Relaxed crystal structures

MgTcB4 (Cmmm), relaxed in r2SCAN:
{"group": "Cmmm", "cell": {"a": 7.216, "b": 9.201, "c": 3.443}, "sites": [["Mg", "4i", 0, 0.1961, 0], ["Tc", "4g", 0.3303, 0, 0], ["B", "4h", 0.1217, 0, 0.5], ["B", "4j", 0, 0.4047, 0.5], ["B", "8q", 0.228, 0.3409, 0.5]]}

ScBeB4 (Cmmm), relaxed in PBE:
{"group": "Cmmm", "cell": {"a": 7.062, "b": 9.043, "c": 3.185}, "sites": [["Sc", "4i", 0, 0.1981, 0], ["Be", "4g", 0.3258, 0, 0], ["B", "4h", 0.123, 0, 0.5], ["B", "4j", 0, 0.4079, 0.5], ["B", "8q", 0.224, 0.342, 0.5]]}

HfCrB4 (Cmmm), relaxed in PBE:
{"group": "Cmmm", "cell": {"a": 7.148, "b": 9.141, "c": 3.275}, "sites": [["Hf", "4i", 0, 0.1992, 0], ["Cr", "4g", 0.3287, 0, 0], ["B", "4h", 0.1206, 0, 0.5], ["B", "4j", 0, 0.406, 0.5], ["B", "8q", 0.2253, 0.3412, 0.5]]}

ZrCrB4 (Cmmm), relaxed in PBE:
{"group": "Cmmm", "cell": {"a": 7.166, "b": 9.178, "c": 3.299}, "sites": [["Zr", "4i", 0, 0.199, 0], ["Cr", "4g", 0.3299, 0, 0], ["B", "4h", 0.1213, 0, 0.5], ["B", "4j", 0, 0.4065, 0.5], ["B", "8q", 0.225, 0.3415, 0.5]]}

HfMnB4 (Cmmm), relaxed in PBE:
{"group": "Cmmm", "cell": {"a": 7.097, "b": 9.071, "c": 3.262}, "sites": [["Hf", "4i", 0, 0.2005, 0], ["Mn", "4g", 0.3236, 0, 0], ["B", "4h", 0.1221, 0, 0.5], ["B", "4j", 0, 0.407, 0.5], ["B", "8q", 0.2244, 0.3419, 0.5]]}
